Relaxed structures from a DFT study of W substituting for Ni at the Σ3 (112)[1-10] symmetric tilt grain boundary in CsCl-type NiAl

They can include metastable forms and reference structures, such as a clean host or a free molecule. Learned potentials proposed many of the starting structures, and made any amorphous part.

A periodic cell (Al64Ni63W), relaxed in r2SCAN:
128
Lattice="11.455 0 0 0 11.455 0 0 0 11.455" pbc="T T T"
Ni 2.893 0.002 0.002
Ni 5.726 0 0.001
W 11.454 0 0
Ni 2.89 2.891 -0.001
Ni 5.726 2.883 0
Ni 8.562 2.892 0.001
Ni 11.45 2.897 -0.001
Ni 2.882 5.727 0
Ni 5.726 5.728 0.001
Ni 8.57 5.728 0.001
Ni 11.453 5.728 0.001
Ni 0.002 8.559 0.002
Ni 2.889 8.564 0
Ni 5.726 8.573 0.001
Ni 8.562 8.565 0.002
Ni 8.559 11.453 -0.001
Al 4.307 1.437 1.438
Al 7.146 1.436 1.437
Al 1.434 4.307 1.437
Al 4.301 4.301 1.441
Al 7.152 4.303 1.441
Al 10.017 4.309 1.438
Al 1.436 7.146 1.438
Al 10.017 7.148 1.437
Al 4.301 7.153 1.442
Al 7.151 7.154 1.441
Al 4.306 10.019 1.438
Al 7.145 10.019 1.438
Al 1.476 1.48 1.476
Al 9.976 1.476 1.476
Al 1.476 9.978 1.478
Al 9.977 9.979 1.476
Ni 2.889 0.001 2.891
Ni 5.726 0.001 2.884
Ni 8.562 0 2.893
Ni 11.453 0.002 2.891
Ni 2.871 2.874 2.873
Ni 5.728 2.867 2.869
Ni 8.581 2.873 2.873
Ni 11.452 2.891 2.892
Ni 2.866 5.726 2.868
Ni 5.727 5.727 2.875
Ni 8.587 5.728 2.868
Ni 11.453 5.728 2.884
Ni 2.872 8.582 2.874
Ni 5.725 8.588 2.868
Ni 8.581 8.583 2.873
Ni 11.453 8.564 2.891
Al 1.435 1.436 4.308
Al 4.3 1.44 4.302
Al 7.152 1.44 4.303
Al 10.017 1.437 4.309
Al 1.438 4.301 4.303
Al 4.298 4.299 4.3
Al 7.155 4.3 4.3
Al 10.013 4.302 4.303
Al 1.439 7.153 4.303
Al 4.297 7.156 4.3
Al 7.154 7.156 4.3
Al 10.013 7.153 4.303
Al 1.434 10.02 4.308
Al 4.3 10.016 4.303
Al 7.151 10.015 4.303
Al 10.018 10.02 4.308
Ni 2.882 0.001 5.728
Ni 5.726 0 5.728
Ni 8.57 -0.001 5.728
Ni 11.453 0 5.728
Ni 2.866 2.867 5.729
Ni 5.727 2.873 5.729
Ni 8.587 2.867 5.729
Ni 11.453 2.882 5.728
Ni 2.872 5.726 5.728
Ni 5.726 5.728 5.728
Ni 8.58 5.729 5.728
Ni 11.453 5.728 5.728
Ni -0.001 8.573 5.728
Ni 2.865 8.588 5.727
Ni 5.725 8.582 5.728
Ni 8.586 8.589 5.727
Al 1.434 1.436 7.148
Al 10.018 1.436 7.149
Al 1.435 10.019 7.147
Al 10.017 10.02 7.148
Al 4.301 1.44 7.154
Al 7.152 1.44 7.154
Al 1.438 4.302 7.153
Al 4.298 4.299 7.157
Al 7.155 4.299 7.156
Al 10.013 4.302 7.154
Al 1.439 7.154 7.153
Al 4.297 7.156 7.156
Al 7.154 7.157 7.156
Al 10.014 7.154 7.153
Al 4.3 10.015 7.153
Al 7.152 10.015 7.154
Ni 2.89 0.001 8.564
Ni 5.726 0 8.572
Ni 8.562 -0.001 8.565
Ni -0.001 2.892 8.565
Ni 2.87 2.873 8.583
Ni 5.727 2.867 8.588
Ni 8.58 2.873 8.583
Ni -0.001 5.728 8.572
Ni 2.865 5.727 8.588
Ni 5.725 5.728 8.581
Ni 8.586 5.73 8.588
Ni 0 8.565 8.564
Ni 2.871 8.582 8.583
Ni 5.724 8.589 8.588
Ni 8.581 8.581 8.583
Ni 11.454 11.453 8.564
Al 4.307 1.437 10.019
Al 7.146 1.436 10.019
Al 1.475 1.477 9.981
Al 9.976 1.478 9.979
Al 1.435 4.308 10.019
Al 4.301 4.302 10.015
Al 7.152 4.303 10.015
Al 10.016 4.309 10.018
Al 1.435 7.147 10.019
Al 10.018 7.148 10.02
Al 4.301 7.153 10.015
Al 7.151 7.154 10.016
Al 1.476 9.979 9.98
Al 4.306 10.02 10.019
Al 7.145 10.019 10.018
Al 9.976 9.975 9.98

A periodic cell (Al88Ni87W), relaxed in r2SCAN with the first 24 atoms held:
176
Lattice="8.0999 4.9602 0 -8.0999 4.9602 0 0 0 25.9508" pbc="T T T"
Al -1.013 0.835 0
Ni -5.063 3.319 0
Ni -1.013 3.319 0
Ni 3.037 3.319 0
Al -5.063 5.794 0
Al -1.012 5.795 0
Al 3.037 5.795 0
Ni -1.012 8.279 0
Al -3.038 2.48 1.306
Al 1.012 2.48 1.306
Ni -7.088 4.926 1.26
Ni -3.038 4.926 1.26
Ni 1.012 4.926 1.26
Ni 5.063 4.926 1.26
Al -3.037 7.44 1.306
Al 1.012 7.44 1.306
Al -3.038 2.48 24.645
Al 1.012 2.48 24.645
Al -3.037 7.44 24.645
Al 1.012 7.44 24.645
Ni -7.088 4.926 24.691
Ni -3.038 4.926 24.691
Ni 1.012 4.926 24.691
Ni 5.063 4.926 24.691
Ni -1.013 1.646 2.351
Al -5.064 4.138 2.376
Al -1.011 4.137 2.376
Al 3.038 4.137 2.38
Ni -5.064 6.607 2.35
Ni -1.012 6.606 2.351
Ni 3.037 6.606 2.35
Al -1.012 9.097 2.381
Al 1.01 0.833 3.557
Ni -3.037 3.33 3.565
Ni 1.012 3.329 3.577
Ni 5.062 3.327 3.581
Al -3.038 5.793 3.553
Al 1.014 5.793 3.557
Al 5.062 5.79 3.555
Ni 1.013 8.29 3.577
Al -1.014 2.492 4.715
Al 3.035 2.492 4.717
Ni -5.064 4.977 4.716
Ni -1.013 4.978 4.716
Ni 3.038 4.976 4.73
Ni 7.086 4.976 4.729
Al -1.01 7.453 4.717
Al 3.038 7.452 4.714
Ni 1.008 1.684 5.878
Al -3.038 4.146 5.882
Al 1.011 4.155 5.901
Al 5.062 4.152 5.906
Ni -3.037 6.636 5.871
Ni 1.018 6.643 5.877
Ni 5.062 6.636 5.864
Al 1.014 9.115 5.901
Al -5.067 5.793 7.042
Al -1.008 5.794 7.042
Al -1.017 0.831 7.057
Ni -5.055 3.305 7.069
Ni -1.019 3.306 7.071
Ni 3.034 3.308 7.076
Al 3.042 5.791 7.056
Ni -1.008 8.269 7.076
Al -3.038 2.473 8.221
Al 1.002 2.502 8.238
Ni -3.037 4.949 8.19
Ni -7.086 4.978 8.229
Ni 1.011 4.978 8.229
Al -3.037 7.447 8.225
Al 1.023 7.462 8.236
Ni 5.063 4.943 8.254
Ni -1.017 1.652 9.386
Al -5.064 4.146 9.385
Al -1.011 4.147 9.386
Al 3.026 4.15 9.405
Ni -5.082 6.619 9.357
Ni -0.992 6.619 9.357
Ni 3.041 6.611 9.385
Al -1.001 9.11 9.404
Al -3.037 5.783 10.471
Al 1.016 0.853 10.579
Ni -3.037 3.296 10.561
Ni 5.063 3.322 10.599
Ni 0.985 3.356 10.631
Al 1.009 5.813 10.578
Al 5.062 5.785 10.577
Ni 1.04 8.316 10.629
Al -1.021 2.491 11.66
Al 2.994 2.525 11.657
Ni -5.04 5.002 11.698
Ni -1.034 5.003 11.7
Ni 3.027 5.032 11.709
Ni 7.099 5.032 11.707
Al -0.97 7.485 11.657
Al 3.045 7.452 11.659
Ni 0.97 1.659 12.974
Al -3.037 3.976 12.975
Al 5.063 4.128 12.975
Al 0.99 4.156 12.976
W -3.038 6.487 12.974
Ni 1.05 6.618 12.973
Ni 5.06 6.554 12.974
Al 1.035 9.117 12.974
Ni -5.04 4.999 14.25
Ni 3.026 5.028 14.241
Ni 7.098 5.029 14.24
Al -1.021 2.489 14.291
Al 2.994 2.522 14.294
Ni -1.036 4.999 14.252
Al 3.044 7.448 14.29
Al -0.97 7.482 14.293
Ni 0.985 3.354 15.319
Ni 1.04 8.314 15.319
Al 1.016 0.851 15.371
Ni -3.039 3.295 15.389
Ni 5.062 3.321 15.351
Al 1.008 5.811 15.371
Al 5.062 5.784 15.372
Al -3.038 5.782 15.479
Al 3.026 4.149 16.545
Al -1.001 9.109 16.545
Ni -1.017 1.65 16.565
Al -5.064 4.145 16.564
Al -1.012 4.145 16.564
Ni -5.084 6.618 16.594
Ni -0.993 6.619 16.593
Ni 3.041 6.611 16.565
Al -3.038 2.472 17.728
Al 1.001 2.501 17.713
Ni 5.063 4.942 17.696
Ni -7.086 4.978 17.722
Ni 1.011 4.977 17.721
Al -3.037 7.446 17.725
Al 1.023 7.461 17.712
Ni -3.038 4.949 17.76
Al -1.017 0.83 18.893
Ni -5.055 3.304 18.88
Ni -1.019 3.305 18.88
Ni 3.033 3.308 18.874
Al -5.067 5.793 18.909
Al -1.009 5.793 18.908
Al 3.042 5.79 18.893
Ni -1.008 8.267 18.873
Al 5.062 4.15 20.044
Al 1.01 4.154 20.049
Al 1.014 9.114 20.049
Ni 1.007 1.682 20.072
Al -3.038 4.145 20.068
Ni -3.038 6.635 20.079
Ni 1.017 6.642 20.072
Ni 5.062 6.634 20.085
Al -1.014 2.49 21.236
Al 3.035 2.491 21.233
Ni -5.063 4.976 21.234
Ni -1.013 4.976 21.234
Ni 3.038 4.974 21.22
Ni 7.086 4.975 21.22
Al -1.01 7.452 21.233
Al 3.038 7.45 21.236
Al 1.01 0.832 22.394
Ni -3.038 3.329 22.385
Ni 1.012 3.328 22.374
Ni 5.062 3.326 22.37
Al -3.038 5.792 22.398
Al 1.014 5.792 22.393
Al 5.062 5.789 22.396
Ni 1.013 8.288 22.373
Ni -1.013 1.645 23.601
Al -5.065 4.137 23.574
Al -1.012 4.137 23.574
Al 3.037 4.137 23.57
Ni -5.064 6.606 23.6
Ni -1.012 6.606 23.6
Ni 3.037 6.606 23.6
Al -1.013 9.097 23.57

A periodic cell (Al88Ni87W), relaxed in r2SCAN with the first 24 atoms held:
176
Lattice="8.0999 4.9602 0 -8.0999 4.9602 0 0 0 25.9508" pbc="T T T"
Al -1.013 0.835 0
Ni -5.063 3.319 0
Ni -1.013 3.319 0
Ni 3.037 3.319 0
Al -5.063 5.794 0
Al -1.012 5.795 0
Al 3.037 5.795 0
Ni -1.012 8.279 0
Al -3.038 2.48 1.306
Al 1.012 2.48 1.306
Ni -7.088 4.926 1.26
Ni -3.038 4.926 1.26
Ni 1.012 4.926 1.26
Ni 5.063 4.926 1.26
Al -3.037 7.44 1.306
Al 1.012 7.44 1.306
Al -3.038 2.48 24.645
Al 1.012 2.48 24.645
Al -3.037 7.44 24.645
Al 1.012 7.44 24.645
Ni -7.088 4.926 24.691
Ni -3.038 4.926 24.691
Ni 1.012 4.926 24.691
Ni 5.063 4.926 24.691
Ni -1.013 1.648 2.345
Ni -1.013 6.607 2.349
Al -5.063 4.141 2.382
Al -1.013 4.139 2.377
Al 3.037 4.141 2.382
Ni -5.063 6.61 2.352
Ni 3.036 6.61 2.353
Al -1.013 9.098 2.378
Al 1.012 0.834 3.556
Ni -3.035 3.331 3.574
Ni 1.009 3.33 3.574
Ni 5.061 3.331 3.576
Al -3.039 5.794 3.554
Al 1.013 5.793 3.554
Al 5.062 5.794 3.556
Ni 1.014 8.291 3.577
Al -1.013 2.491 4.713
Al 3.035 2.5 4.72
Ni -5.063 4.987 4.732
Ni -1.014 4.976 4.72
Ni 3.037 4.986 4.732
Ni 7.087 4.974 4.717
Al -1.013 7.454 4.714
Al 3.039 7.461 4.721
Ni 1.01 1.684 5.877
Al -3.038 4.155 5.895
Al 1.011 4.154 5.895
Al 5.062 4.154 5.899
Ni -3.038 6.642 5.87
Ni 1.012 6.641 5.87
Ni 5.064 6.644 5.877
Al 1.012 9.114 5.899
Al -1.013 0.823 7.034
Al -1.013 5.79 7.041
Ni -5.059 3.329 7.085
Ni -1.014 3.296 7.078
Ni 3.034 3.329 7.085
Al -5.064 5.815 7.06
Al 3.038 5.815 7.06
Ni -1.013 8.249 7.081
Al -3.038 2.501 8.237
Al 1.012 2.502 8.236
Ni -7.083 4.978 8.219
Ni -3.037 4.979 8.208
Ni 1.011 4.98 8.207
Ni 5.056 4.977 8.219
Al -3.045 7.462 8.232
Al 1.02 7.463 8.233
Ni -1.013 1.609 9.338
Al -1.014 4.125 9.379
Al -5.057 4.184 9.403
Al 3.03 4.184 9.403
Ni -1.013 6.598 9.358
Ni -5.082 6.661 9.41
Ni 3.055 6.661 9.411
Al -1.013 9.099 9.375
Al 1.011 0.857 10.57
Ni -3.053 3.352 10.625
Ni 1.026 3.35 10.625
Ni 5.043 3.381 10.585
Al -3.069 5.841 10.562
Al 1.042 5.84 10.563
Al 5.063 5.818 10.571
Ni 1.032 8.341 10.586
Al -1.014 2.405 11.622
Al -1.013 7.521 11.618
Al 3.047 2.528 11.681
Ni -5.089 5.047 11.728
Ni 3.063 5.045 11.728
Ni 7.087 4.985 11.68
Al 3.026 7.488 11.682
W -1.014 4.97 11.881
Ni 1.028 1.63 12.976
Al -3.161 4.107 13.045
Al 1.133 4.107 13.045
Al 5.059 4.133 12.975
Ni -3.079 6.614 12.995
Ni 1.05 6.613 12.995
Ni 5.041 6.591 12.977
Al 1.014 9.092 12.976
Al -1.014 2.55 14.236
Ni 7.085 5.031 14.208
Al -1.013 7.435 14.245
Al 3.039 2.462 14.304
Ni -5.082 4.978 14.283
Ni -1.013 5.022 14.335
Ni 3.054 4.979 14.283
Al 3.032 7.423 14.304
Ni 5.07 3.326 15.327
Ni 1.003 8.287 15.328
Al 0.998 0.836 15.367
Ni -3.049 3.308 15.38
Ni 1.022 3.307 15.38
Al -3.051 5.798 15.392
Al 1.024 5.798 15.392
Al 5.075 5.797 15.366
Ni -1.014 1.659 16.535
Al -1.014 9.104 16.522
Al -5.076 4.121 16.562
Al -1.013 4.136 16.592
Al 3.049 4.121 16.561
Ni -5.075 6.585 16.586
Ni -1.013 6.617 16.559
Ni 3.047 6.584 16.587
Al -3.032 2.473 17.728
Al 1.006 2.473 17.728
Ni -7.098 4.951 17.712
Ni -3.057 4.951 17.728
Ni 1.031 4.951 17.728
Ni 5.072 4.952 17.712
Al -3.038 7.438 17.709
Al 1.012 7.437 17.71
Ni -1.013 8.256 18.845
Al -1.013 0.826 18.886
Ni -5.064 3.286 18.877
Ni -1.012 3.297 18.888
Ni 3.038 3.286 18.877
Al -5.072 5.776 18.904
Al -1.013 5.785 18.892
Al 3.046 5.776 18.904
Al 5.066 4.141 20.044
Al 1.007 9.101 20.045
Ni 1.008 1.667 20.084
Al -3.04 4.142 20.054
Al 1.013 4.142 20.054
Ni -3.043 6.63 20.073
Ni 1.016 6.63 20.074
Ni 5.065 6.627 20.084
Al -1.013 2.486 21.239
Al 3.037 2.484 21.236
Ni -5.068 4.968 21.225
Ni -1.013 4.974 21.223
Ni 3.041 4.968 21.225
Ni 7.087 4.971 21.217
Al -1.013 7.448 21.222
Al 3.037 7.444 21.236
Al 1.009 0.826 22.397
Ni -3.04 3.326 22.377
Ni 1.014 3.325 22.377
Ni 5.064 3.325 22.373
Al -3.039 5.788 22.394
Al 1.013 5.788 22.394
Al 5.064 5.787 22.397
Ni 1.01 8.285 22.373
Ni -1.013 1.647 23.605
Al -5.064 4.135 23.572
Al -1.013 4.137 23.571
Al 3.038 4.135 23.572
Ni -5.063 6.604 23.602
Ni -1.013 6.606 23.594
Ni 3.037 6.604 23.601
Al -1.013 9.097 23.568

A periodic cell (Al88Ni87W), relaxed in r2SCAN with the first 24 atoms held:
176
Lattice="8.0999 4.9602 0 -8.0999 4.9602 0 0 0 25.9508" pbc="T T T"
Al -1.013 0.835 0
Ni -5.063 3.319 0
Ni -1.013 3.319 0
Ni 3.037 3.319 0
Al -5.063 5.794 0
Al -1.012 5.795 0
Al 3.037 5.795 0
Ni -1.012 8.279 0
Al -3.038 2.48 1.306
Al 1.012 2.48 1.306
Ni -7.088 4.926 1.26
Ni -3.038 4.926 1.26
Ni 1.012 4.926 1.26
Ni 5.063 4.926 1.26
Al -3.037 7.44 1.306
Al 1.012 7.44 1.306
Al -3.038 2.48 24.645
Al 1.012 2.48 24.645
Al -3.037 7.44 24.645
Al 1.012 7.44 24.645
Ni -7.088 4.926 24.691
Ni -3.038 4.926 24.691
Ni 1.012 4.926 24.691
Ni 5.063 4.926 24.691
Ni -5.062 6.606 2.345
Ni -1.014 6.605 2.345
Ni -1.014 1.647 2.352
Al -5.062 4.136 2.379
Al -1.013 4.136 2.379
Al 3.037 4.139 2.379
Ni 3.037 6.607 2.352
Al -1.012 9.099 2.38
Al -3.038 5.788 3.546
Al 1.012 0.834 3.554
Ni -3.037 3.325 3.572
Ni 1.008 3.331 3.58
Ni 5.062 3.329 3.574
Al 1.012 5.793 3.554
Al 5.062 5.792 3.562
Ni 1.017 8.292 3.579
Al -1.019 2.49 4.721
Al 3.034 2.492 4.705
Ni -5.058 4.979 4.72
Ni -1.019 4.979 4.722
Ni 3.032 4.976 4.728
Ni 7.092 4.975 4.729
Al -1.01 7.452 4.705
Al 3.043 7.451 4.72
Ni 1.012 1.687 5.87
Al -3.038 4.141 5.892
Al 1.001 4.161 5.902
Al 5.062 4.15 5.893
Ni -3.038 6.631 5.853
Ni 1.012 6.648 5.87
Ni 5.061 6.618 5.911
Al 1.024 9.122 5.901
Ni 3.02 3.312 7.043
Al -5.06 5.796 7.043
Al -1.016 5.797 7.044
Ni -0.995 8.273 7.042
Al -1.002 0.839 7.057
Ni -5.061 3.31 7.08
Ni -1.015 3.311 7.081
Al 3.025 5.798 7.057
Al -3.038 2.489 8.244
Al 1.009 2.503 8.234
Ni -3.038 4.942 8.205
Ni -7.055 4.994 8.244
Ni 0.978 4.994 8.246
Ni 5.061 4.972 8.223
Al -3.038 7.424 8.166
Al 1.014 7.463 8.234
Ni -0.998 1.678 9.388
Al -5.053 4.149 9.406
Al -1.024 4.149 9.407
Al 2.969 4.17 9.379
Ni -5.076 6.606 9.38
Ni -1.002 6.607 9.381
Ni 3.02 6.637 9.388
Al -0.945 9.13 9.379
Al 1.012 0.832 10.595
Ni -3.038 3.326 10.637
Ni 0.972 3.323 10.624
W 5.061 3.329 10.594
Al -3.039 5.734 10.591
Al 1.011 5.792 10.595
Al 5.061 5.87 10.595
Ni 1.051 8.282 10.624
Al -1.019 2.482 11.689
Al 2.963 2.453 11.705
Ni -5.07 4.963 11.731
Ni -1.007 4.963 11.732
Ni 3.023 5.009 11.741
Ni 7.101 5.01 11.74
Al -0.941 7.414 11.706
Al 3.041 7.443 11.689
Ni 0.99 1.642 12.98
Al -3.039 4.135 13.01
Al 1.006 4.134 12.996
Al 5.063 4.143 13.049
Ni -3.04 6.591 12.999
Ni 1.03 6.601 12.98
Ni 5.059 6.626 13.005
Al 1.016 9.095 12.995
Al -1.021 2.494 14.303
Al 3.037 2.489 14.318
Ni -5.065 5.011 14.251
Ni -1.014 5.012 14.252
Ni 3.026 5.006 14.267
Ni 7.097 5.007 14.266
Al -1.016 7.45 14.319
Al 3.043 7.455 14.303
Ni 1.006 3.335 15.343
Ni 1.017 8.295 15.342
Al 1.014 0.842 15.383
Ni -3.039 3.327 15.374
Ni 5.06 3.327 15.38
Al -3.039 5.796 15.377
Al 1.008 5.803 15.383
Al 5.062 5.798 15.382
Ni -1.013 1.649 16.578
Al -5.065 4.147 16.554
Al -1.012 4.147 16.554
Al 3.031 4.146 16.561
Ni -5.061 6.607 16.584
Ni -1.017 6.606 16.584
Ni 3.035 6.609 16.577
Al -1.008 9.106 16.561
Al -3.039 2.481 17.722
Al 1.013 2.487 17.717
Ni -7.087 4.964 17.73
Ni -3.038 4.958 17.722
Ni 1.011 4.964 17.73
Ni 5.062 4.956 17.725
Al -3.038 7.442 17.727
Al 1.01 7.447 17.716
Al -1.013 0.827 18.902
Ni -5.064 3.298 18.868
Ni -1.013 3.298 18.869
Ni 3.036 3.299 18.878
Al -5.063 5.786 18.904
Al -1.014 5.786 18.904
Al 3.036 5.787 18.902
Ni -1.011 8.259 18.878
Ni 1.012 1.676 20.08
Al -3.039 4.146 20.051
Al 1.01 4.148 20.053
Al 5.062 4.146 20.053
Ni -3.038 6.633 20.081
Ni 1.011 6.636 20.08
Ni 5.061 6.633 20.078
Al 1.013 9.108 20.052
Al -1.014 2.49 21.234
Al 3.037 2.49 21.237
Ni -5.062 4.974 21.228
Ni -1.015 4.974 21.229
Ni 3.036 4.974 21.226
Ni 7.087 4.974 21.226
Al -1.013 7.449 21.236
Al 3.037 7.45 21.234
Al 1.012 0.83 22.396
Ni -3.038 3.328 22.375
Ni 1.012 3.328 22.375
Ni 5.062 3.328 22.377
Al -3.039 5.79 22.398
Al 1.012 5.79 22.396
Al 5.062 5.791 22.396
Ni 1.013 8.288 22.374
Ni -1.013 1.646 23.601
Al -5.063 4.137 23.572
Al -1.013 4.137 23.572
Al 3.037 4.138 23.572
Ni -5.063 6.607 23.602
Ni -1.012 6.607 23.602
Ni 3.037 6.607 23.601
Al -1.012 9.098 23.572

A periodic cell (Al88Ni87W), relaxed in r2SCAN with the first 24 atoms held:
176
Lattice="8.0999 4.9602 0 -8.0999 4.9602 0 0 0 25.9508" pbc="T T T"
Al -1.013 0.835 0
Ni -5.063 3.319 0
Ni -1.013 3.319 0
Ni 3.037 3.319 0
Al -5.063 5.794 0
Al -1.012 5.795 0
Al 3.037 5.795 0
Ni -1.012 8.279 0
Al -3.038 2.48 1.306
Al 1.012 2.48 1.306
Ni -7.088 4.926 1.26
Ni -3.038 4.926 1.26
Ni 1.012 4.926 1.26
Ni 5.063 4.926 1.26
Al -3.037 7.44 1.306
Al 1.012 7.44 1.306
Al -3.038 2.48 24.645
Al 1.012 2.48 24.645
Al -3.037 7.44 24.645
Al 1.012 7.44 24.645
Ni -7.088 4.926 24.691
Ni -3.038 4.926 24.691
Ni 1.012 4.926 24.691
Ni 5.063 4.926 24.691
Ni -1.013 1.646 2.345
Ni -1.013 6.608 2.347
Al -5.062 4.143 2.377
Al -1.013 4.135 2.368
Al 3.037 4.142 2.377
Ni -5.066 6.612 2.355
Ni 3.04 6.612 2.354
Al -1.012 9.103 2.386
Al -3.041 5.797 3.545
Al 1.014 5.798 3.545
Al 1.004 0.836 3.559
Ni -3.03 3.336 3.571
Ni 1.005 3.336 3.572
Ni 5.056 3.335 3.576
Al 5.07 5.796 3.558
Ni 1.019 8.294 3.577
Al -1.013 2.489 4.713
Al 3.025 2.511 4.716
Ni -5.062 4.996 4.718
Ni -1.013 4.973 4.696
Ni 3.037 4.996 4.719
Al -1.013 7.46 4.705
Al 3.05 7.471 4.716
Ni 7.087 4.964 4.765
Ni -3.057 6.654 5.839
Ni 1.032 6.656 5.84
Ni 1.011 1.692 5.879
Al -3.035 4.162 5.89
Al 1.009 4.162 5.89
Al 5.048 4.168 5.901
Ni 5.063 6.652 5.879
Al 1.026 9.129 5.901
Al -1.013 5.779 6.968
Al -1.013 0.846 7.066
Ni -5.026 3.343 7.094
Ni -1.013 3.294 7.069
Ni 3 3.344 7.095
Al -5.065 5.816 7.052
Al 3.04 5.816 7.053
Ni -1.014 8.298 7.054
Ni -7.071 5.006 8.232
Ni -3.051 4.973 8.22
Ni 1.025 4.973 8.221
Ni 5.046 5.005 8.232
Al -3.11 7.489 8.207
Al 1.084 7.49 8.208
Al -3.033 2.502 8.251
Al 1.006 2.502 8.251
Ni -1.013 1.66 9.414
Al -5.056 4.146 9.421
Al -1.013 4.088 9.434
Al 3.03 4.146 9.421
Ni -5.092 6.607 9.408
W -1.013 6.625 9.367
Ni 3.066 6.606 9.408
Al -1.012 9.175 9.43
Al 1.007 0.829 10.612
Ni 5.049 3.327 10.632
Al -3.076 5.769 10.642
Al 1.05 5.769 10.642
Al 5.067 5.789 10.612
Ni 1.026 8.287 10.634
Ni -3.053 3.291 10.651
Ni 1.028 3.291 10.651
Al -1.013 2.505 11.705
Al 3.043 2.466 11.699
Ni -5.085 4.967 11.721
Ni 3.06 4.967 11.72
Al 3.031 7.427 11.699
Ni -1.013 5.001 11.765
Ni 7.086 5.045 11.764
Al -1.013 7.484 11.751
Ni 1.014 1.637 13.003
Al -3.042 4.118 13.005
Al 1.015 4.118 13.005
Al 5.057 4.119 13.003
Ni -3.048 6.592 13.038
Ni 1.017 6.592 13.036
Ni 5.056 6.596 13.003
Al 1.017 9.079 13.004
Al -1.014 2.466 14.309
Al 3.032 2.478 14.31
Ni -5.065 4.99 14.266
Ni -1.014 4.975 14.267
Ni 3.038 4.989 14.264
Ni 7.086 4.977 14.256
Al -1.014 7.423 14.326
Al 3.04 7.438 14.309
Al 1.009 0.817 15.382
Ni -3.036 3.306 15.357
Ni 1.009 3.307 15.358
Ni 5.057 3.312 15.362
Al -3.038 5.774 15.392
Al 1.011 5.775 15.392
Al 5.064 5.777 15.382
Ni 1.015 8.273 15.362
Ni -1.014 1.627 16.584
Al -5.062 4.127 16.56
Al -1.013 4.124 16.563
Al 3.035 4.128 16.56
Ni -5.066 6.589 16.578
Ni -1.014 6.587 16.588
Ni 3.038 6.59 16.578
Al -1.013 9.087 16.559
Al -3.038 2.468 17.721
Al 1.011 2.468 17.721
Ni -7.087 4.944 17.729
Ni -3.039 4.943 17.734
Ni 1.012 4.943 17.734
Ni 5.061 4.944 17.729
Al -3.04 7.428 17.723
Al 1.013 7.428 17.723
Al -1.013 0.811 18.904
Ni -5.062 3.286 18.876
Ni -1.013 3.284 18.878
Ni 3.035 3.285 18.876
Al -5.063 5.774 18.904
Al -1.014 5.773 18.907
Al 3.037 5.774 18.903
Ni -1.013 8.243 18.873
Ni 1.011 1.663 20.08
Al -3.039 4.137 20.056
Al 1.012 4.136 20.056
Al 5.061 4.136 20.053
Ni -3.04 6.625 20.083
Ni 1.013 6.625 20.083
Ni 5.062 6.624 20.079
Al 1.012 9.096 20.054
Al -1.013 2.481 21.237
Al 3.036 2.482 21.237
Ni -5.064 4.967 21.229
Ni -1.014 4.965 21.229
Ni 3.037 4.968 21.229
Ni 7.086 4.966 21.227
Al -1.013 7.442 21.236
Al 3.037 7.442 21.237
Al 1.012 0.825 22.397
Ni -3.038 3.323 22.377
Ni 1.012 3.322 22.377
Ni 5.062 3.323 22.376
Al -3.038 5.786 22.398
Al 1.012 5.785 22.398
Al 5.062 5.785 22.397
Ni 1.012 8.283 22.376
Ni -1.013 1.644 23.602
Al -5.063 4.135 23.573
Al -1.013 4.135 23.574
Al 3.037 4.134 23.573
Ni -5.062 6.604 23.603
Ni -1.013 6.604 23.602
Ni 3.037 6.604 23.603
Al -1.013 9.095 23.573
